Relaxed surfaces of MgAg6Sn (Pmm2)

Miller indices refer to the conventional cell with roughly a = 5.9 Å, b = 4.8 Å, c = 5.1 Å. A slab's termination, or an adsorbate's site, needn't be the most stable one. Unless it was free, the lattice is the bulk crystal's, which may come from another functional.

A (001) slab (18 Ag, 3 Mg and 3 Sn atoms), relaxed in r2SCAN with the first 8 atoms held:
24
Lattice="4.7798 0 0 0 5.869 0 0 0 28.2394" pbc="T T F"
Ag 2.39 0 12.408
Sn 2.39 2.934 12.37
Ag 0 1.446 13.317
Ag 0 4.423 13.317
Ag 2.39 1.438 14.986
Ag 2.39 4.431 14.986
Ag 0 2.934 15.846
Mg 0 0 15.87
Sn 2.39 2.934 7.24
Ag 2.39 0 7.427
Ag 0 1.48 8.129
Ag 0 4.389 8.129
Ag 2.39 1.457 9.854
Ag 2.39 4.412 9.854
Mg 0 0 10.689
Ag 0 2.934 10.659
Ag 2.39 0 17.583
Sn 2.39 2.934 17.557
Ag 0 1.435 18.437
Ag 0 4.434 18.437
Ag 2.39 1.449 20.237
Ag 2.39 4.42 20.237
Ag 0 2.934 20.881
Mg 0 0 20.954

A (001) slab (18 Ag, 3 Mg and 3 Sn atoms), relaxed in r2SCAN with the first 8 atoms held:
24
Lattice="4.7798 0 0 0 5.869 0 0 0 28.2395" pbc="T T F"
Ag 2.39 1.438 12.37
Ag 2.39 4.431 12.37
Ag 0 2.934 13.23
Mg 0 0 13.253
Sn 2.39 2.934 14.923
Ag 2.39 0 14.961
Ag 0 1.446 15.87
Ag 0 4.423 15.87
Ag 2.39 1.44 7.32
Ag 2.39 4.429 7.32
Mg 0 0 7.969
Ag 0 2.934 7.967
Sn 2.39 2.934 9.792
Ag 2.39 0 9.853
Ag 0 1.449 10.685
Ag 0 4.42 10.685
Ag 2.39 1.469 17.571
Ag 2.39 4.4 17.571
Ag 0 2.934 18.335
Mg 0 0 18.374
Ag 2.39 0 20.146
Sn 2.39 2.934 20.291
Ag 0 1.421 20.814
Ag 0 4.448 20.814

A (010) slab (18 Ag, 3 Mg and 3 Sn atoms), relaxed in r2SCAN with the first 8 atoms held:
24
Lattice="5.1698 0 0 0 5.869 0 0 0 26.3495" pbc="T T F"
Ag 3.44 0 11.98
Ag 0.849 1.438 11.98
Sn 3.402 2.934 11.98
Ag 0.849 4.431 11.98
Mg 1.732 0 14.37
Ag 4.349 1.446 14.37
Ag 1.709 2.934 14.37
Ag 4.349 4.423 14.37
Sn 3.384 2.934 7.048
Ag 3.399 0 7.269
Ag 0.827 1.447 7.253
Ag 0.827 4.422 7.253
Mg 1.719 0 9.608
Ag 4.332 1.475 9.585
Ag 1.764 2.934 9.58
Ag 4.332 4.394 9.585
Sn 3.407 2.934 16.738
Ag 3.428 0 16.756
Ag 0.849 1.429 16.77
Ag 0.849 4.44 16.77
Mg 1.732 0 19.242
Ag 4.326 1.46 19.17
Ag 1.711 2.934 19.18
Ag 4.326 4.409 19.17

A (100) slab (36 Ag, 6 Mg and 6 Sn atoms), relaxed in r2SCAN:
48
Lattice="4.7798 0 0 0 10.3395 0 0 0 32.007" pbc="T T F"
Sn 2.39 3.307 7.308
Ag 0 1.736 7.357
Ag 2.39 0.785 8.685
Ag 0 4.293 8.708
Ag 0 9.56 8.744
Ag 2.39 5.885 8.777
Ag 2.39 8.528 9.94
Mg 0 6.898 9.994
Mg 0 1.729 10.133
Ag 2.39 3.413 10.234
Ag 2.39 0.803 11.575
Ag 0 4.393 11.612
Ag 2.39 6.065 11.599
Ag 0 9.506 11.578
Ag 0 1.736 13.032
Ag 0 6.925 13.04
Sn 2.39 8.604 13.044
Sn 2.39 3.448 13.106
Ag 2.39 0.879 14.557
Ag 0 4.392 14.573
Ag 2.39 6.053 14.579
Ag 0 9.558 14.551
Mg 0 1.769 15.995
Ag 2.39 3.471 16.029
Mg 0 6.939 16.012
Ag 2.39 8.64 15.978
Ag 2.39 0.883 17.428
Ag 2.39 6.048 17.45
Ag 0 9.561 17.434
Ag 0 4.388 17.456
Sn 2.39 8.618 18.901
Ag 0 1.755 18.967
Sn 2.39 3.434 18.963
Ag 0 6.906 18.975
Ag 2.39 0.895 20.408
Ag 0 4.336 20.429
Ag 2.39 5.973 20.432
Ag 0 9.562 20.395
Ag 2.39 8.583 21.773
Mg 0 6.899 21.874
Mg 0 1.728 22.013
Ag 2.39 3.358 22.067
Ag 2.39 0.715 23.23
Ag 0 4.39 23.263
Ag 2.39 5.954 23.322
Ag 0 9.463 23.299
Ag 0 6.906 24.65
Sn 2.39 8.476 24.699

A (201) slab (30 Ag, 5 Mg and 5 Sn atoms), relaxed in r2SCAN with the first 16 atoms held:
40
Lattice="4.7798 0 0 0 11.8891 0 0 0 25.4853" pbc="T T F"
Ag 2.39 0.095 10.607
Ag 2.39 3.047 10.629
Sn 2.39 6.006 10.588
Ag 2.39 9.02 10.578
Ag 0 0.171 12.313
Mg 0 3.105 12.316
Ag 0 6.095 12.35
Ag 0 9.029 12.304
Ag 2.39 1.627 13.13
Sn 2.39 10.502 13.14
Ag 2.39 4.591 13.159
Ag 2.39 7.543 13.181
Ag 0 1.636 14.856
Ag 0 4.667 14.865
Mg 0 7.601 14.868
Ag 0 10.591 14.902
Ag 0 0.017 7.347
Mg 0 6.033 7.259
Ag 0 3.078 7.409
Ag 0 9.007 7.371
Sn 2.39 1.523 7.893
Ag 2.39 4.546 7.967
Ag 2.39 7.525 7.983
Ag 2.39 10.454 8.011
Ag 0 4.559 9.789
Ag 0 7.559 9.812
Mg 0 10.502 9.768
Ag 0 1.592 9.862
Ag 2.39 0.141 15.678
Sn 2.39 3.137 15.682
Ag 2.39 6.135 15.677
Ag 2.39 9.044 15.669
Ag 0 9.065 17.408
Mg 0 0.148 17.545
Ag 0 3.133 17.495
Ag 0 6.129 17.454
Ag 2.39 10.577 18.09
Ag 2.39 1.613 18.156
Ag 2.39 4.623 18.155
Sn 2.39 7.6 18.257

A (012) slab (30 Ag, 5 Mg and 5 Sn atoms), relaxed in r2SCAN with the first 8 atoms held:
40
Lattice="5.869 0 0 0 10.8679 0 0 0 23.8808" pbc="T T F"
Ag 2.934 7.596 11.747
Ag 1.446 2.136 11.796
Ag 4.423 2.136 11.796
Mg 0 7.585 11.768
Ag 0 4.67 12.133
Sn 2.934 4.688 12.1
Ag 1.438 10.107 12.128
Ag 4.431 10.107 12.128
Sn 2.934 7.201 7.311
Mg 0 10.079 7.301
Ag 2.934 10.074 7.275
Ag 1.467 4.59 7.362
Ag 4.402 4.59 7.362
Ag 1.446 1.704 7.593
Ag 4.423 1.704 7.593
Ag 0 7.089 7.689
Mg 0 3.365 9.489
Ag 2.934 3.367 9.478
Ag 1.465 8.772 9.503
Ag 4.404 8.772 9.503
Ag 0 0.441 9.912
Sn 2.934 0.477 9.889
Ag 1.465 5.924 9.893
Ag 4.404 5.924 9.893
Mg 0 0.927 14.002
Ag 2.934 0.987 14.005
Ag 1.442 6.345 14.007
Ag 4.427 6.345 14.007
Ag 1.46 3.465 14.411
Ag 4.409 3.465 14.411
Ag 0 8.898 14.394
Sn 2.934 8.927 14.413
Mg 0 5.155 16.321
Ag 2.934 5.165 16.302
Ag 1.436 10.599 16.265
Ag 4.433 10.599 16.265
Ag 0 2.181 16.536
Ag 1.443 7.612 16.569
Ag 4.426 7.612 16.569
Sn 2.934 2.24 16.74

A (211) slab (30 Ag, 5 Mg and 5 Sn atoms), relaxed in r2SCAN with the first 8 atoms held:
40
Lattice="7.0408 0 0 -0.5511 9.1495 0 0 0 23.8423" pbc="T T F"
Ag 0.904 0.627 11.728
Ag 6.042 2.899 11.702
Sn 4.12 5.221 11.711
Ag 2.246 7.511 11.748
Mg 5.068 0.17 12.11
Ag 3.193 2.427 12.108
Ag 1.255 4.757 12.1
Ag 6.438 7.029 12.14
Sn 4.101 1.451 7.153
Ag 0.335 5.89 7.346
Ag 5.442 8.269 7.321
Ag 2.178 3.67 7.353
Ag 1.264 1.002 7.618
Ag 6.405 3.223 7.608
Mg 4.516 5.528 7.554
Ag 2.688 7.834 7.685
Ag 2.275 5.592 9.448
Sn 0.378 7.935 9.426
Ag 6.025 1.059 9.486
Ag 4.162 3.309 9.464
Ag 3.215 0.595 9.916
Mg 1.255 2.837 9.869
Ag 6.437 5.113 9.909
Ag 4.524 7.451 9.905
Ag 2.827 0.201 13.93
Sn 0.879 2.537 13.939
Ag 6.016 4.814 13.943
Ag 4.154 7.138 13.957
Ag 5.022 2.047 14.368
Ag 3.171 4.338 14.411
Mg 1.233 6.64 14.356
Ag 6.398 8.9 14.35
Ag 2.766 2.121 16.185
Ag 0.881 4.459 16.249
Ag 6.053 6.681 16.18
Sn 4.152 9.017 16.434
Ag -0.085 1.68 16.534
Ag 3.129 6.271 16.476
Ag 1.241 8.522 16.502
Mg 5.077 3.992 16.551
